Relaxed surfaces of Na2LiSb (P63/mmc)

Miller indices refer to the conventional cell with roughly a = 5.0 Å, c = 9.6 Å. A slab's termination, or an adsorbate's site, needn't be the most stable one. Unless it was free, the lattice is the bulk crystal's, which may come from another functional.

A (0001) slab (4 Li, 8 Na and 4 Sb atoms), relaxed in r2SCAN+rVV10:
16
Lattice="4.9577 0 0 -2.4789 4.2935 0 0 0 32.275" pbc="T T F"
Na 2.479 1.431 7.479
Sb 0 2.862 8.941
Li 0 0 8.985
Na 2.479 1.431 10.552
Na 0 2.862 12.177
Li 0 0 13.752
Sb 2.479 1.431 13.752
Na 0 2.862 15.314
Na 2.479 1.431 16.961
Li 0 0 18.523
Sb 0 2.862 18.522
Na 2.479 1.431 20.098
Na 0 2.862 21.723
Li 0 0 23.29
Sb 2.479 1.431 23.334
Na 0 2.862 24.796

A (10-10) slab (6 Li, 12 Na and 6 Sb atoms), relaxed in r2SCAN+rVV10:
24
Lattice="4.9577 0 0 0 9.5496 0 0 0 27.7005" pbc="T T F"
Li 0 2.387 7.7
Na 2.479 5.508 8.812
Na 2.479 8.817 8.812
Sb 2.479 2.387 8.887
Sb 0 7.162 10.156
Na 0 0.805 10.363
Na 0 3.97 10.363
Li 2.479 7.162 11.612
Li 2.479 2.387 11.751
Na 0 5.61 13.11
Na 0 8.715 13.11
Sb 0 2.387 13.194
Sb 2.479 7.162 14.506
Na 2.479 0.835 14.591
Na 2.479 3.94 14.591
Li 0 7.162 15.95
Li 0 2.387 16.089
Na 2.479 5.58 17.338
Na 2.479 8.745 17.338
Sb 2.479 2.387 17.544
Sb 0 7.162 18.814
Na 0 0.733 18.889
Na 0 4.042 18.889
Li 2.479 7.162 20
